Relaxed structures: F-43m BN(111)A on R-3c Ga2O3(0001)

4 cells of BN(111)A on 1 of Ga2O3(0001), with [10-1] along [1-210]; the film is strained by −2.4% and −2.4% in the plane and +0.4% along its normal. The learned potential PET-MAD placed the film on the substrate, for up to three pairs of terminations. DFT then relaxed up to 6 Å on each side of the interface, with the rest of the substrate held and the rest of the film rigid, and the same atoms of each slab alone.

The interface (36 B, 16 Ga, 36 N and 24 O atoms), relaxed in r2SCAN+rVV10:
112
Lattice="4.9855 0 0 -2.4927 4.3175 0 0 0 50.4" pbc="T T F"
Ga 0 2.878 7.565
O 1.554 0.06 7.7
O 4.155 1.317 7.7
O 1.766 2.94 7.699
Ga 2.492 1.438 8.589
Ga 4.985 0 8.942
O 3.268 0.106 9.939
O 0.952 1.434 9.94
O 3.258 2.776 9.938
Ga -0.001 2.879 10.795
Ga 2.493 1.44 11.358
O -0.756 1.568 12.189
O 1.513 2.878 12.189
O -0.756 4.188 12.189
Ga 0 0 13.013
Ga 0 2.878 13.602
O 3.473 0 14.426
O 0.756 1.31 14.426
O -1.736 3.008 14.426
Ga 2.493 1.439 15.25
Ga 0 0 15.839
O 1.736 0.129 16.663
O 4.005 1.439 16.663
O 1.736 2.749 16.663
Ga 0 2.878 17.487
Ga 2.493 1.439 18.076
O 0.753 1.567 18.89
O -1.512 2.882 18.89
O 0.759 4.186 18.89
Ga 0 0 19.677
Ga 0 2.878 20.319
O 1.549 0.012 21.134
O 4.2 1.335 21.134
O 1.729 2.97 21.134
Ga 2.493 1.439 22.136
Ga 0 0 22.391
O 3.425 0.22 23.428
O 0.971 1.24 23.428
O 3.084 2.856 23.427
Ga 0.001 2.877 24.317
B 3.662 0.647 25.005
B 1.224 0.822 25.005
B 2.595 2.847 25.005
N -2.492 4.317 25.442
N 2.41 0.062 25.48
N 3.726 2.054 25.481
N 1.344 2.199 25.481
B -1.228 2.131 27.026
B 1.261 2.188 27.026
B -2.492 4.317 27.041
B -0.032 4.314 27.026
N 0.017 1.439 27.554
N 2.493 1.438 27.572
N -1.254 3.582 27.554
N 1.238 3.612 27.554
B 0 1.439 29.121
B 2.493 1.439 29.121
B -1.246 3.598 29.121
B 1.247 3.598 29.121
N 1.246 0.719 29.647
N 3.739 0.719 29.647
N 0 2.877 29.647
N 2.492 2.877 29.647
B 1.247 0.719 31.212
B 3.739 0.719 31.212
B 0 2.878 31.212
B 2.493 2.878 31.212
N 1.246 2.158 31.739
N 3.739 2.158 31.739
N 0 4.317 31.739
N 2.492 4.317 31.739
B 0 0 33.304
B 2.493 0 33.304
B -1.246 2.158 33.304
B 1.247 2.158 33.304
N 0 1.438 33.831
N 2.492 1.438 33.831
N -1.247 3.597 33.831
N 1.246 3.597 33.831
B 0 1.439 35.396
B 2.493 1.439 35.396
B -1.246 3.598 35.396
B 1.247 3.598 35.396
N 1.246 0.719 35.922
N 3.739 0.719 35.922
N 0 2.877 35.922
N 2.492 2.877 35.922
B 1.247 0.719 37.488
B 3.739 0.719 37.488
B 0 2.878 37.488
B 2.493 2.878 37.488
N 1.246 2.158 38.014
N 3.739 2.158 38.014
N 0 4.317 38.014
N 2.492 4.317 38.014
B -1.253 2.173 39.578
B 1.248 2.158 39.562
B -2.482 4.312 39.57
B -0.01 4.316 39.576
N 0 1.438 40.073
N 2.487 1.44 40.073
N -1.248 3.603 40.148
N 1.246 3.596 40.07
B -0.08 1.403 41.612
B 2.551 1.403 41.613
B 1.246 3.686 41.618
B -1.251 3.597 41.946
N 3.73 0.723 42.132
N 1.235 0.789 42.229
N 0.055 2.849 42.221
N 2.432 2.844 42.22
B 1.246 2.151 42.837

The strained slab of F-43m BN(111)A alone (36 B and 36 N atoms), relaxed in r2SCAN+rVV10:
72
Lattice="4.9855 0 0 -2.4927 4.3175 0 0 0 30.72" pbc="T T F"
B 1.299 0.747 6.566
B 3.694 0.746 6.565
B 2.496 2.82 6.566
N 2.496 0.024 6.746
N 1.272 2.144 6.747
N 3.72 2.144 6.746
N -2.49 4.316 6.752
B -1.23 2.165 8.327
B 1.236 2.165 8.327
B 0.003 4.301 8.327
B -2.49 4.316 8.411
N 0.003 1.439 8.874
N 2.496 1.438 8.892
N -1.242 3.596 8.874
N 1.248 3.596 8.874
B 0.004 1.438 10.443
B 2.496 1.438 10.443
B -1.243 3.596 10.443
B 1.25 3.596 10.443
N 1.249 0.718 10.97
N 3.742 0.718 10.97
N 0.003 2.876 10.97
N 2.496 2.876 10.97
B 1.25 0.718 12.535
B 3.743 0.718 12.535
B 0.004 2.877 12.535
B 2.496 2.877 12.535
N -1.243 2.157 13.062
N 1.249 2.157 13.062
N -2.49 4.315 13.062
N 0.003 4.315 13.062
B -1.243 2.157 14.627
B 1.25 2.157 14.627
B -2.489 4.316 14.627
B 0.004 4.316 14.627
N 0.003 1.437 15.153
N 2.496 1.437 15.153
N -1.243 3.596 15.153
N 1.249 3.596 15.153
B 0.004 1.438 16.719
B 2.496 1.438 16.719
B -1.243 3.596 16.719
B 1.25 3.596 16.719
N 1.249 0.718 17.245
N 3.742 0.718 17.245
N 0.003 2.876 17.245
N 2.496 2.876 17.245
B 1.25 0.718 18.81
B 3.743 0.718 18.81
B 0.004 2.877 18.81
B 2.496 2.877 18.81
N -1.243 2.157 19.337
N 1.249 2.157 19.337
N -2.49 4.315 19.337
N 0.003 4.315 19.337
B -1.249 2.171 20.901
B 1.251 2.157 20.884
B -2.478 4.311 20.893
B -0.007 4.315 20.899
N 0.004 1.437 21.395
N 2.491 1.439 21.395
N 1.249 3.595 21.393
N -1.245 3.602 21.471
B -0.077 1.401 22.935
B 2.554 1.402 22.936
B 1.25 3.685 22.941
B -1.248 3.595 23.269
N 3.733 0.722 23.454
N 0.059 2.847 23.543
N 2.435 2.843 23.543
N 1.238 0.788 23.551
B 1.249 2.15 24.16
